Relaxed structures from a DFT study of Ag on Ge's site in GeSi3 (P-4m2)

They can include metastable forms and reference structures, such as a clean host or a free molecule. Learned potentials proposed many of the starting structures, and made any amorphous part.

A periodic cell (AgGe11Si36, net moment 1 μB), relaxed in DD-RSH-CAM:
48
Lattice="-3.8855 -7.7711 -5.4926 3.8855 -7.7711 5.4926 -7.7711 3.8855 5.4926" pbc="T T T"
Si -1.905 -9.726 -2.677
Si -5.862 -5.812 -2.69
Si -1.904 -5.794 -2.683
Si -1.938 -11.709 -1.401
Si -5.838 -7.764 -1.374
Si -1.912 -7.759 -1.384
Si -5.862 -3.858 -1.365
Si -1.948 -3.831 -1.377
Ge -3.869 -7.749 -0.005
Ge -7.85 -3.874 -0.012
Ge -3.897 -3.873 0.02
Si -0.002 -9.786 1.378
Si -3.867 -9.703 1.374
Si -7.792 -5.818 1.4
Si -3.893 -5.824 1.414
Si -0.015 -5.765 1.375
Si -7.788 -1.931 1.394
Si -3.879 -1.925 1.406
Si 0.003 -13.65 1.59
Si 0.014 -1.881 1.577
Si -5.814 -9.711 2.681
Si -1.935 -9.728 2.734
Si -5.849 -5.837 2.743
Si -1.94 -5.824 2.739
Si -5.84 -1.929 2.732
Si -1.968 -1.946 2.799
Si -5.843 -11.667 3.963
Si 1.969 -7.782 3.954
Si -5.833 -7.803 4.062
Si -1.911 -7.781 4.067
Si -5.834 -3.883 4.065
Si -1.951 -3.91 4.108
Si -5.835 0.025 4.065
Ge -3.874 -7.788 5.449
Ge 0.077 -7.794 5.434
Ag -7.775 -11.643 5.484
Ge -7.766 -7.919 5.486
Ge -7.753 -3.885 5.506
Ge -3.904 -3.898 5.489
Ge 0.006 -3.895 5.492
Ge -3.906 0.008 5.497
Ge -7.766 0.146 5.49
Si -3.883 -5.86 6.862
Si 0.032 -5.861 6.857
Si -3.895 -1.945 6.873
Si -5.835 -5.858 8.173
Si -1.917 -5.845 8.165
Si -5.852 -1.933 8.18

A periodic cell (AgGe11Si36, charge -2, net moment 1 μB), relaxed in DD-RSH-CAM:
48
Lattice="-3.8855 -7.7711 -5.4926 3.8855 -7.7711 5.4926 -7.7711 3.8855 5.4926" pbc="T T T"
Si -1.942 -9.743 -2.711
Si -5.829 -5.802 -2.724
Si -1.941 -5.777 -2.709
Si -1.943 -11.709 -1.419
Si -5.831 -7.766 -1.409
Si -1.917 -7.758 -1.429
Si -5.814 -3.868 -1.376
Si -1.902 -3.831 -1.396
Ge -0.032 -11.757 0.021
Ge -7.77 -7.775 0.013
Ge -3.861 -7.753 -0.025
Ge -0.001 -7.772 0
Ge -7.77 -3.866 -0.025
Ge -3.852 -3.869 0.001
Si -0.007 -9.763 1.362
Si -3.875 -9.697 1.372
Si -7.79 -5.812 1.398
Si -3.891 -5.823 1.399
Si -0.011 -5.788 1.363
Si -7.792 -1.939 1.405
Si -3.871 -1.922 1.397
Si 0.007 -13.66 1.496
Si 0.012 -1.881 1.487
Si -5.792 -9.738 2.722
Si -1.939 -9.72 2.735
Si 1.905 -9.701 2.711
Si 1.895 -5.865 2.721
Si -5.846 -5.84 2.748
Si -1.945 -5.833 2.739
Si -5.829 -1.926 2.736
Si -1.935 -1.962 2.772
Si 1.946 -7.79 4.039
Si -5.803 -11.656 4.052
Si -5.869 -7.801 4.079
Si -1.972 -7.78 4.083
Si -5.829 -3.882 4.074
Si -1.966 -3.905 4.102
Si -5.821 0.03 4.073
Ge 0.013 -7.795 5.413
Ge -3.922 -7.772 5.484
Ge -3.901 -3.901 5.516
Ge 0.001 -3.898 5.49
Ge -7.752 0.094 5.516
Si 0.023 -5.874 6.857
Si -3.888 -5.848 6.914
Si -3.893 -1.948 6.916
Si -1.892 -5.801 8.209
Ag -3.88 -3.882 10.945

A periodic cell (AgGe11Si36, charge -1), relaxed in DD-RSH-CAM:
48
Lattice="-3.8855 -7.7711 -5.4926 3.8855 -7.7711 5.4926 -7.7711 3.8855 5.4926" pbc="T T T"
Ag -3.879 -7.765 -5.48
Si -1.935 -9.744 -2.692
Si -5.834 -5.801 -2.707
Si -1.932 -5.775 -2.688
Si -1.923 -11.701 -1.391
Si -5.829 -7.765 -1.403
Si -1.917 -7.759 -1.415
Si -5.876 -3.868 -1.365
Si -1.929 -3.839 -1.366
Ge 0.004 -11.744 0.026
Ge -3.865 -7.751 -0.015
Ge -7.865 -3.866 -0.006
Ge -3.897 -3.871 0.012
Ge 0.01 -3.799 0.034
Si -0.005 -9.756 1.372
Si -3.865 -9.699 1.373
Si -7.803 -5.819 1.4
Si -3.888 -5.823 1.407
Si -0.01 -5.797 1.373
Si -7.801 -1.93 1.406
Si -3.868 -1.928 1.406
Si 0.014 -13.615 1.527
Si 0.007 -1.919 1.524
Si -5.812 -9.705 2.688
Si -1.935 -9.726 2.742
Si -5.848 -5.836 2.736
Si -1.937 -5.832 2.746
Si -5.835 -1.926 2.728
Si -1.947 -1.967 2.791
Si -5.864 -11.656 3.969
Si 2.003 -7.788 3.964
Si -5.843 -7.791 4.069
Si -1.91 -7.784 4.078
Si -5.836 -3.882 4.062
Si -1.963 -3.91 4.111
Si -5.842 0.021 4.071
Ge 0.094 -7.792 5.435
Ge -3.878 -7.785 5.459
Ge -7.765 -3.887 5.497
Ge -3.911 -3.904 5.501
Ge 0.005 -3.897 5.493
Ge -3.896 0.009 5.485
Si -3.891 -5.862 6.877
Si 0.038 -5.861 6.865
Si -3.895 -1.938 6.874
Si -5.845 -5.856 8.191
Si -1.917 -5.838 8.178
Si -5.849 -1.94 8.196

A periodic cell (AgGe11Si36, charge +1, net moment 2 μB), relaxed in DD-RSH-CAM:
48
Lattice="-3.8855 -7.7711 -5.4926 3.8855 -7.7711 5.4926 -7.7711 3.8855 5.4926" pbc="T T T"
Si -5.859 -5.829 -2.721
Si -1.959 -11.683 -1.404
Si -5.829 -7.771 -1.39
Si -1.937 -7.77 -1.395
Si -5.822 -3.868 -1.392
Si -1.955 -3.861 -1.404
Ge -3.879 -7.758 -0.002
Ge -7.766 -3.886 0.013
Ge -3.882 -3.884 0.009
Si -3.875 -9.705 1.391
Si -0.002 -9.741 1.405
Si -7.771 -5.835 1.406
Si -3.889 -5.828 1.407
Si -0.007 -5.801 1.399
Si -7.768 -1.931 1.399
Si -3.89 -1.941 1.403
Si -0.008 -13.57 1.519
Si -0.001 -1.978 1.512
Si -5.823 -9.702 2.717
Si -1.941 -9.72 2.741
Si -5.832 -5.83 2.744
Si -1.944 -5.821 2.738
Si -5.832 -1.945 2.74
Si -9.692 -5.829 2.769
Si -9.687 -1.941 2.763
Si -1.969 -1.941 2.768
Si -5.748 -11.657 4.016
Si 1.872 -7.772 4.014
Si -5.823 -7.78 4.071
Si -1.946 -7.771 4.07
Si -5.825 -3.888 4.075
Si -1.946 -3.901 4.095
Si -5.813 0.003 4.067
Ge -7.764 0.062 5.446
Ge -7.773 -7.835 5.458
Ge -3.885 -7.777 5.476
Ge -0.004 -7.782 5.482
Ge -7.76 -3.884 5.484
Ge -3.891 -3.888 5.489
Ge -0.006 -3.881 5.495
Ge -3.889 0.001 5.496
Si -3.88 -5.838 6.877
Si 0.003 -5.832 6.88
Si -3.885 -1.948 6.885
Si -5.819 -5.851 8.201
Si -1.939 -5.84 8.209
Si -5.831 -1.924 8.203
Ag -3.88 -3.884 10.963

A periodic cell (AgGe11Si36, charge +1), relaxed in HSE06:
48
Lattice="-3.8855 -7.7711 -5.4926 3.8855 -7.7711 5.4926 -7.7711 3.8855 5.4926" pbc="T T T"
Ag -3.872 -7.754 -5.449
Si -1.905 -9.724 -2.651
Si -5.868 -5.811 -2.668
Si -1.897 -5.791 -2.652
Si -1.92 -11.699 -1.361
Si -5.839 -7.763 -1.357
Si -1.918 -7.758 -1.355
Si -5.923 -3.859 -1.347
Si -1.974 -3.839 -1.333
Ge -3.874 -11.664 0.013
Ge -3.876 -7.746 0.013
Ge -7.947 -3.872 0.021
Ge -3.943 -3.871 0.042
Ge -0.003 -3.753 0.017
Si 0.006 -9.772 1.399
Si -3.858 -9.705 1.381
Si -7.81 -5.825 1.408
Si -3.895 -5.823 1.425
Si -0.007 -5.78 1.399
Si -7.801 -1.922 1.401
Si -3.877 -1.931 1.427
Si 0.008 -13.604 1.624
Si 0.004 -1.92 1.612
Si -5.833 -9.678 2.656
Si -1.932 -9.734 2.748
Si -5.855 -5.83 2.743
Si -5.85 -1.931 2.737
Si -1.935 -5.822 2.752
Si -1.977 -1.954 2.829
Si -5.911 -11.661 3.894
Si 2.037 -7.784 3.904
Si -5.812 -7.792 4.066
Si -1.854 -7.784 4.069
Si -5.838 -3.884 4.072
Si -1.945 -3.917 4.131
Si -5.854 0.019 4.077
Ge -3.835 -7.802 5.435
Ge -7.736 -7.903 5.502
Ge 0.157 -7.797 5.468
Ge -7.749 -3.884 5.515
Ge -3.91 -3.901 5.484
Ge -3.918 0.023 5.485
Si -3.885 -5.873 6.83
Si -3.895 -1.933 6.837
Si 0.044 -5.849 6.868
Si -1.94 -5.876 8.147
Si -5.808 -5.896 8.176
Si -5.816 -1.896 8.18

A periodic cell (AgGe11Si36, atomic moments summing to 0.5 μB), relaxed in HSE06:
48
Lattice="-3.8855 -7.7711 -5.4926 3.8855 -7.7711 5.4926 -7.7711 3.8855 5.4926" pbc="T T T"
Si -1.904 -9.726 -2.678
Si -5.86 -5.815 -2.692
Si -1.903 -5.797 -2.683
Si -1.939 -11.709 -1.397
Si -5.839 -7.764 -1.369
Si -1.915 -7.761 -1.379
Si -5.86 -3.861 -1.366
Si -1.949 -3.832 -1.374
Ge -3.87 -7.75 -0.004
Ge -7.845 -3.874 -0.012
Ge -3.899 -3.872 0.019
Si -0.002 -9.784 1.374
Si -3.867 -9.705 1.372
Si -7.79 -5.818 1.396
Si -3.891 -5.824 1.409
Si -0.014 -5.766 1.372
Si -7.786 -1.932 1.391
Si -3.878 -1.925 1.403
Si 0.006 -13.656 1.584
Si 0.016 -1.876 1.571
Si -5.815 -9.711 2.682
Si -1.936 -9.727 2.734
Si -5.847 -5.837 2.742
Si -1.94 -5.824 2.74
Si -5.839 -1.929 2.734
Si -1.966 -1.944 2.799
Si -5.841 -11.667 3.969
Si 1.966 -7.781 3.96
Si -5.833 -7.803 4.066
Si -1.914 -7.781 4.071
Si -5.834 -3.884 4.069
Si -1.951 -3.908 4.111
Si -5.835 0.026 4.07
Ge 0.072 -7.792 5.437
Ge -7.767 -7.918 5.486
Ge -3.875 -7.787 5.451
Ge -7.754 -3.884 5.503
Ge -3.904 -3.898 5.488
Ge 0.007 -3.894 5.491
Ge -3.907 0.008 5.498
Ge -7.767 0.145 5.49
Si -3.884 -5.858 6.859
Si 0.031 -5.859 6.855
Si -3.894 -1.946 6.869
Si -5.836 -5.857 8.175
Si -1.919 -5.845 8.166
Si -5.851 -1.932 8.179
Ag -3.89 -3.874 10.971

A periodic cell (AgGe11Si36, charge -1), relaxed in HSE06:
48
Lattice="-3.8855 -7.7711 -5.4926 3.8855 -7.7711 5.4926 -7.7711 3.8855 5.4926" pbc="T T T"
Si -1.904 -9.729 -2.693
Si -5.869 -5.807 -2.697
Si -1.929 -5.804 -2.708
Si -1.953 -11.716 -1.417
Si -5.842 -7.762 -1.375
Si -1.915 -7.763 -1.392
Si -5.806 -3.853 -1.37
Si -1.922 -3.827 -1.404
Ge -0.026 -11.818 0
Ge -7.782 -7.776 0.025
Ge -3.868 -7.752 -0.011
Ge -7.763 -3.875 -0.03
Ge -3.855 -3.87 0.007
Si 0.002 -9.784 1.371
Si -3.877 -9.703 1.373
Si -7.773 -5.812 1.395
Si -3.89 -5.822 1.402
Si -0.018 -5.751 1.357
Si -7.785 -1.945 1.394
Si -3.877 -1.921 1.394
Si 0.039 -1.829 1.527
Si -0.03 -13.713 1.553
Si -5.798 -9.754 2.721
Si -1.937 -9.717 2.729
Si -1.945 -5.821 2.735
Si 1.893 -5.847 2.697
Si -5.834 -1.933 2.739
Si -5.841 -5.847 2.752
Si -1.944 -1.931 2.774
Si -5.789 -11.69 4.048
Si 1.918 -7.763 4.034
Si -5.859 -7.82 4.076
Si -1.974 -7.775 4.079
Si -5.83 -3.888 4.077
Si -1.954 -3.896 4.098
Si -5.812 0.03 4.067
Ge -0.002 -7.797 5.413
Ge -3.92 -7.779 5.477
Ge -7.76 -3.88 5.502
Ge -3.897 -3.895 5.5
Ge 0.001 -3.895 5.488
Ge -7.752 0.154 5.476
Si 0.018 -5.874 6.841
Si -3.881 -5.847 6.891
Si -3.891 -1.955 6.907
Si -5.848 -5.811 8.197
Si -1.892 -5.818 8.185
Ag -3.884 -3.871 10.916

A periodic cell (AgGe11Si36, charge -2, atomic moments summing to 0.5 μB), relaxed in HSE06:
48
Lattice="-3.8855 -7.7711 -5.4926 3.8855 -7.7711 5.4926 -7.7711 3.8855 5.4926" pbc="T T T"
Si -1.941 -9.742 -2.713
Si -5.828 -5.804 -2.726
Si -1.941 -5.78 -2.712
Si -1.942 -11.707 -1.414
Si -5.832 -7.766 -1.404
Si -1.919 -7.759 -1.424
Si -5.812 -3.869 -1.375
Si -1.903 -3.833 -1.395
Ge -0.031 -11.754 0.024
Ge -7.772 -7.775 0.013
Ge -3.863 -7.754 -0.023
Ge -0.001 -7.769 -0.001
Ge -7.768 -3.866 -0.027
Ge -3.852 -3.869 0
Ge 0.017 -3.793 0.024
Si -0.006 -9.758 1.36
Si -3.876 -9.699 1.369
Si -7.788 -5.811 1.394
Si -3.889 -5.822 1.395
Si -0.009 -5.788 1.361
Si -7.79 -1.94 1.402
Si -3.871 -1.923 1.394
Si 0.007 -13.665 1.488
Si 0.012 -1.878 1.48
Si -5.793 -9.74 2.724
Si -1.939 -9.719 2.734
Si 1.907 -9.699 2.714
Si 1.898 -5.864 2.722
Si -5.844 -5.841 2.747
Si -1.944 -5.832 2.74
Si -5.829 -1.927 2.738
Si -1.934 -1.961 2.771
Si 1.943 -7.788 4.047
Si -5.804 -11.657 4.059
Si -5.869 -7.802 4.083
Si -1.973 -7.78 4.087
Si -5.83 -3.883 4.077
Si -1.966 -3.903 4.105
Si -5.823 0.029 4.077
Ge 0.009 -7.794 5.416
Ge -3.922 -7.772 5.484
Ge -3.902 -3.901 5.515
Ge 0.001 -3.899 5.489
Si 0.021 -5.874 6.855
Si -3.887 -5.847 6.91
Si -3.892 -1.949 6.911
Si -1.894 -5.802 8.21
Ag -3.881 -3.883 10.941

A periodic cell (AgGe11Si36, charge -3), relaxed in HSE06:
48
Lattice="-3.8855 -7.7711 -5.4926 3.8855 -7.7711 5.4926 -7.7711 3.8855 5.4926" pbc="T T T"
Si -1.972 -9.76 -2.736
Si -5.792 -5.795 -2.749
Si -1.967 -5.767 -2.723
Si -1.932 -7.763 -1.453
Si -1.93 -11.696 -1.401
Si -5.818 -7.771 -1.437
Si -5.823 -3.88 -1.377
Si -1.894 -3.848 -1.384
Ge -7.753 -7.773 -0.001
Ge -3.863 -7.758 -0.029
Ge -0.02 -7.764 -0.013
Ge -7.78 -3.861 -0.025
Ge -3.856 -3.866 -0.003
Ge -0.029 -11.683 0.05
Ge 0.013 -3.853 0.058
Si 0.022 -13.61 1.419
Si -3.886 -9.7 1.37
Si -0.01 -9.72 1.36
Si -7.795 -5.813 1.392
Si -3.889 -5.824 1.391
Si 0 -5.822 1.371
Si -7.801 -1.938 1.408
Si -3.865 -1.922 1.393
Si 0.011 -1.917 1.413
Si -5.8 -9.74 2.738
Si -1.946 -9.72 2.736
Si 1.9 -9.699 2.732
Si 1.907 -5.874 2.744
Si -5.845 -5.837 2.745
Si -1.944 -5.843 2.742
Si -1.909 -1.98 2.747
Si -5.827 -1.922 2.735
Si -5.833 -11.655 4.076
Si -5.871 -7.79 4.091
Si -1.968 -7.787 4.091
Si 1.987 -7.797 4.067
Si -5.836 -3.879 4.079
Si -1.97 -3.903 4.1
Si -5.83 0.019 4.095
Ge 0.028 -7.784 5.418
Ag -7.758 -11.646 5.492
Ge -3.916 -7.767 5.492
Ge -3.904 -3.904 5.515
Ge -0.003 -3.906 5.49
Si 0.026 -5.869 6.873
Si -3.895 -5.844 6.921
Si -3.893 -1.945 6.908
Si -1.899 -5.805 8.228

A periodic cell (AgGe11Si36, charge -1, atomic moments summing to 1 μB), relaxed in HSE06:
48
Lattice="-3.8855 -7.7711 -5.4926 3.8855 -7.7711 5.4926 -7.7711 3.8855 5.4926" pbc="T T T"
Ag -3.882 -7.766 -5.481
Si -1.933 -9.743 -2.693
Si -5.833 -5.803 -2.709
Si -1.93 -5.778 -2.69
Si -1.922 -11.701 -1.388
Si -5.83 -7.765 -1.398
Si -1.919 -7.76 -1.409
Si -5.872 -3.869 -1.366
Si -1.93 -3.841 -1.365
Ge 0.004 -11.742 0.027
Ge -3.866 -7.753 -0.014
Ge -7.86 -3.867 -0.008
Ge -3.898 -3.87 0.012
Ge 0.007 -3.8 0.034
Si -0.004 -9.754 1.368
Si -3.867 -9.702 1.371
Si -7.801 -5.819 1.395
Si -3.887 -5.823 1.402
Si -0.01 -5.797 1.372
Si -7.799 -1.932 1.402
Si -3.867 -1.927 1.402
Si 0.015 -13.619 1.521
Si 0.01 -1.917 1.517
Si -5.814 -9.707 2.69
Si -1.935 -9.724 2.742
Si -5.846 -5.836 2.736
Si -1.938 -5.831 2.747
Si -5.834 -1.926 2.729
Si -1.946 -1.964 2.79
Si -5.865 -11.657 3.976
Si 2.002 -7.787 3.97
Si -5.843 -7.792 4.073
Si -1.913 -7.783 4.082
Si -5.836 -3.883 4.066
Si -1.963 -3.908 4.114
Si -5.843 0.021 4.076
Ge 0.09 -7.79 5.436
Ge -3.88 -7.786 5.46
Ge -7.765 -3.884 5.497
Ge -3.911 -3.903 5.5
Ge 0.006 -3.897 5.491
Ge -3.897 0.01 5.484
Si -3.891 -5.861 6.873
Si 0.036 -5.859 6.862
Si -3.895 -1.938 6.871
Si -5.846 -5.854 8.192
Si -1.919 -5.838 8.18
Si -5.848 -1.94 8.196

A periodic cell (AgGe11Si36, charge +1, atomic moments summing to 0.9 μB), relaxed in HSE06:
48
Lattice="-3.8855 -7.7711 -5.4926 3.8855 -7.7711 5.4926 -7.7711 3.8855 5.4926" pbc="T T T"
Si -5.859 -5.83 -2.722
Si -1.959 -11.682 -1.401
Si -5.829 -7.771 -1.385
Si -1.939 -7.77 -1.391
Si -5.821 -3.87 -1.389
Si -1.956 -3.862 -1.398
Ge -3.879 -7.756 -0.001
Ge -7.764 -3.887 0.014
Ge -3.883 -3.883 0.01
Si -3.875 -9.704 1.386
Si -0.001 -9.74 1.402
Si -7.77 -5.836 1.402
Si -3.888 -5.826 1.404
Si -0.007 -5.803 1.397
Si -7.768 -1.932 1.395
Si -3.889 -1.941 1.4
Si -0.008 -13.572 1.512
Si 0 -1.974 1.506
Si -5.822 -9.702 2.716
Si -1.941 -9.72 2.741
Si -5.831 -5.83 2.745
Si -1.944 -5.822 2.739
Si -5.832 -1.945 2.741
Si -9.691 -5.829 2.769
Si -9.687 -1.942 2.762
Si -1.968 -1.94 2.768
Si -5.745 -11.657 4.019
Si 1.868 -7.772 4.019
Si -5.822 -7.781 4.075
Si -1.948 -7.772 4.074
Si -5.826 -3.888 4.08
Si -1.946 -3.9 4.098
Si -5.814 0.003 4.072
Ge -7.765 0.061 5.448
Ge -7.773 -7.833 5.456
Ge -3.886 -7.777 5.477
Ge -0.008 -7.782 5.483
Ge -7.761 -3.884 5.482
Ge -3.891 -3.888 5.488
Ge -0.006 -3.879 5.494
Ge -3.891 0 5.496
Si -3.879 -5.837 6.873
Si 0.004 -5.831 6.874
Si -3.884 -1.948 6.88
Si -5.818 -5.852 8.203
Si -1.939 -5.841 8.208
Si -5.83 -1.924 8.204
Ag -3.881 -3.883 10.957

A periodic cell (AgGe11Si36, charge +1), relaxed in DD-RSH-CAM:
48
Lattice="-3.8855 -7.7711 -5.4926 3.8855 -7.7711 5.4926 -7.7711 3.8855 5.4926" pbc="T T T"
Ag -3.879 -7.755 -5.457
Si -5.866 -5.81 -2.668
Si -1.899 -5.79 -2.652
Si -1.906 -9.725 -2.649
Si -1.919 -11.698 -1.357
Si -5.839 -7.763 -1.355
Si -1.916 -7.758 -1.352
Si -5.916 -3.859 -1.345
Si -1.971 -3.84 -1.33
Ge -3.873 -11.665 0.013
Ge -3.876 -7.746 0.012
Ge -7.937 -3.871 0.023
Ge -3.939 -3.869 0.043
Ge -0.002 -3.761 0.017
Si 0.005 -9.768 1.398
Si -3.857 -9.705 1.378
Si -7.811 -5.825 1.408
Si -3.895 -5.823 1.422
Si -0.008 -5.783 1.398
Si -7.801 -1.922 1.402
Si -3.875 -1.931 1.428
Si 0.009 -13.592 1.621
Si 0.005 -1.933 1.611
Si -5.832 -9.677 2.655
Si -1.932 -9.734 2.748
Si -5.854 -5.829 2.741
Si -5.849 -1.93 2.738
Si -1.936 -5.822 2.752
Si -1.975 -1.956 2.831
Si -5.894 -11.661 3.894
Si 2.015 -7.784 3.898
Si -5.813 -7.792 4.067
Si -1.862 -7.784 4.07
Si -5.837 -3.884 4.074
Si -1.944 -3.919 4.135
Si -5.853 0.019 4.079
Ge -3.839 -7.803 5.435
Ge -7.735 -7.894 5.502
Ge 0.146 -7.798 5.47
Ge -7.747 -3.883 5.514
Ge -3.91 -3.9 5.485
Ge -3.917 0.024 5.486
Si -3.885 -5.874 6.828
Si -3.896 -1.932 6.836
Si 0.045 -5.849 6.867
Si -1.94 -5.876 8.146
Si -5.809 -5.9 8.174
Si -5.818 -1.893 8.179

A periodic cell (AgGe11Si36, atomic moments summing to 0.5 μB), relaxed in DD-RSH-CAM:
48
Lattice="-3.8855 -7.7711 -5.4926 3.8855 -7.7711 5.4926 -7.7711 3.8855 5.4926" pbc="T T T"
Si -1.903 -9.727 -2.676
Si -5.86 -5.812 -2.692
Si -1.903 -5.794 -2.683
Si -1.939 -11.711 -1.395
Si -5.839 -7.763 -1.368
Si -1.913 -7.759 -1.377
Si -5.857 -3.859 -1.362
Si -1.947 -3.83 -1.372
Ge -3.869 -7.75 -0.006
Ge -7.842 -3.873 -0.012
Ge -3.896 -3.87 0.02
Si -0.003 -9.779 1.374
Si -3.866 -9.705 1.367
Si -7.791 -5.817 1.394
Si -3.892 -5.824 1.405
Si -0.016 -5.771 1.371
Si -7.786 -1.932 1.391
Si -3.876 -1.924 1.402
Si 0.006 -13.636 1.584
Si 0.016 -1.898 1.575
Si -5.813 -9.711 2.68
Si -1.937 -9.727 2.735
Si -5.847 -5.836 2.741
Si -1.942 -5.824 2.74
Si -5.838 -1.928 2.733
Si -1.966 -1.947 2.803
Si -5.832 -11.667 3.968
Si 1.957 -7.782 3.96
Si -5.834 -7.802 4.066
Si -1.918 -7.781 4.073
Si -5.833 -3.884 4.07
Si -1.952 -3.911 4.115
Si -5.833 0.026 4.071
Ge 0.067 -7.793 5.435
Ge -7.767 -7.907 5.484
Ge -3.878 -7.789 5.451
Ag 3.881 -7.762 5.487
Ge -7.753 -3.884 5.501
Ge -3.905 -3.897 5.489
Ge 0.006 -3.895 5.49
Ge -3.906 0.009 5.498
Ge -7.765 0.135 5.487
Si -3.885 -5.86 6.856
Si 0.032 -5.859 6.851
Si -3.895 -1.944 6.868
Si -5.837 -5.858 8.173
Si -1.918 -5.846 8.164
Si -5.853 -1.933 8.179

A periodic cell (AgGe11Si36, charge -1), relaxed in DD-RSH-CAM:
48
Lattice="-3.8855 -7.7711 -5.4926 3.8855 -7.7711 5.4926 -7.7711 3.8855 5.4926" pbc="T T T"
Si -1.902 -9.731 -2.689
Si -5.872 -5.803 -2.696
Si -1.928 -5.801 -2.706
Si -1.955 -11.719 -1.416
Si -5.842 -7.76 -1.373
Si -1.914 -7.762 -1.39
Si -5.806 -3.851 -1.365
Si -1.921 -3.824 -1.402
Ge -0.026 -11.804 -0.004
Ge -7.781 -7.775 0.025
Ge -3.868 -7.753 -0.012
Ge -7.764 -3.874 -0.031
Ge -3.853 -3.869 0.005
Si 0.001 -9.779 1.37
Si -3.878 -9.704 1.371
Si -7.773 -5.811 1.393
Si -3.89 -5.822 1.397
Si -0.02 -5.756 1.355
Si -7.786 -1.944 1.392
Si -3.876 -1.92 1.391
Si 0.038 -1.857 1.534
Si -0.03 -13.687 1.557
Si -5.797 -9.754 2.721
Si -1.939 -9.717 2.73
Si -1.947 -5.822 2.734
Si 1.89 -5.85 2.696
Si -5.833 -1.932 2.737
Si -5.84 -5.846 2.751
Si -1.946 -1.933 2.779
Si -5.786 -11.69 4.048
Si 1.917 -7.766 4.035
Si -5.859 -7.818 4.077
Si -1.974 -7.774 4.082
Si -5.829 -3.887 4.077
Si -1.955 -3.899 4.101
Si -5.809 0.03 4.067
Ge -0.002 -7.799 5.41
Ge -3.92 -7.781 5.475
Ge -7.759 -3.88 5.498
Ge -3.897 -3.894 5.5
Ge 0 -3.894 5.486
Ge -7.75 0.142 5.472
Si 0.019 -5.876 6.835
Si -3.88 -5.848 6.887
Si -3.892 -1.955 6.906
Si -5.848 -5.811 8.193
Si -1.89 -5.818 8.182
Ag -3.883 -3.875 10.936

A periodic cell (AgGe11Si36, charge -2, atomic moments summing to 0.5 μB), relaxed in DD-RSH-CAM:
48
Lattice="-3.8855 -7.7711 -5.4926 3.8855 -7.7711 5.4926 -7.7711 3.8855 5.4926" pbc="T T T"
Si -1.94 -9.744 -2.71
Si -5.83 -5.802 -2.724
Si -1.939 -5.776 -2.709
Si -1.943 -11.71 -1.412
Si -5.832 -7.765 -1.402
Si -1.918 -7.758 -1.423
Si -5.812 -3.868 -1.371
Si -1.903 -3.83 -1.392
Ge -0.032 -11.746 0.021
Ge -7.771 -7.775 0.013
Ge -3.862 -7.754 -0.024
Ge -0.001 -7.769 -0.004
Ge -7.766 -3.865 -0.027
Ge -3.851 -3.867 0
Si -0.008 -9.756 1.358
Si -3.875 -9.698 1.365
Si -7.788 -5.811 1.391
Si -3.889 -5.822 1.391
Si -0.011 -5.792 1.359
Si -7.79 -1.939 1.4
Si -3.87 -1.922 1.392
Si 0.008 -13.646 1.492
Si 0.013 -1.898 1.486
Si -5.791 -9.738 2.723
Si -1.94 -9.719 2.736
Si 1.905 -9.7 2.711
Si 1.895 -5.865 2.721
Si -5.844 -5.84 2.746
Si -1.946 -5.832 2.74
Si -5.828 -1.926 2.737
Si -1.936 -1.963 2.775
Si 1.94 -7.79 4.046
Si -5.797 -11.657 4.056
Si -5.869 -7.801 4.084
Si -1.975 -7.78 4.089
Si -5.83 -3.883 4.078
Si -1.967 -3.906 4.109
Si -5.82 0.03 4.078
Ge 0.008 -7.796 5.412
Ge -3.924 -7.774 5.483
Ge -3.903 -3.9 5.515
Ge 0 -3.899 5.489
Ge -7.753 0.085 5.513
Si 0.022 -5.875 6.849
Si -3.888 -5.848 6.906
Si -3.893 -1.948 6.91
Si -1.892 -5.802 8.207
Ag -3.879 -3.885 10.952

A periodic cell (AgGe11Si36, charge -3), relaxed in DD-RSH-CAM:
48
Lattice="-3.8855 -7.7711 -5.4926 3.8855 -7.7711 5.4926 -7.7711 3.8855 5.4926" pbc="T T T"
Si -1.97 -9.762 -2.732
Si -5.794 -5.794 -2.749
Si -1.965 -5.763 -2.719
Si -1.931 -7.762 -1.451
Si -1.93 -11.698 -1.398
Si -5.817 -7.77 -1.435
Si -5.821 -3.88 -1.374
Si -1.892 -3.847 -1.378
Ge -7.752 -7.773 -0.001
Ge -3.862 -7.758 -0.03
Ge -0.018 -7.762 -0.016
Ge -7.777 -3.859 -0.025
Ge -3.855 -3.865 -0.001
Ge -0.031 -11.679 0.051
Ge 0.015 -3.857 0.059
Si 0.023 -13.599 1.423
Si -3.884 -9.699 1.367
Si -0.012 -9.717 1.355
Si -7.796 -5.812 1.389
Si -3.889 -5.824 1.388
Si -0.002 -5.823 1.367
Si -7.801 -1.937 1.408
Si -3.864 -1.921 1.392
Si 0.011 -1.929 1.419
Si -5.798 -9.738 2.737
Si -1.946 -9.721 2.737
Si 1.897 -9.703 2.729
Si 1.904 -5.873 2.742
Si -5.845 -5.838 2.745
Si -1.946 -5.844 2.742
Si -5.826 -1.922 2.735
Si -1.911 -1.983 2.752
Si -5.824 -11.654 4.072
Si -5.872 -7.789 4.095
Si -1.97 -7.787 4.093
Si 1.976 -7.8 4.06
Si -5.834 -3.879 4.08
Si -1.972 -3.907 4.104
Si -5.828 0.02 4.097
Ge 0.024 -7.785 5.417
Ag -7.76 -11.648 5.493
Ge -3.917 -7.768 5.492
Ge -3.905 -3.905 5.516
Ge -0.003 -3.904 5.49
Si 0.027 -5.869 6.867
Si -3.896 -5.845 6.918
Si -3.893 -1.944 6.906
Si -1.897 -5.806 8.225
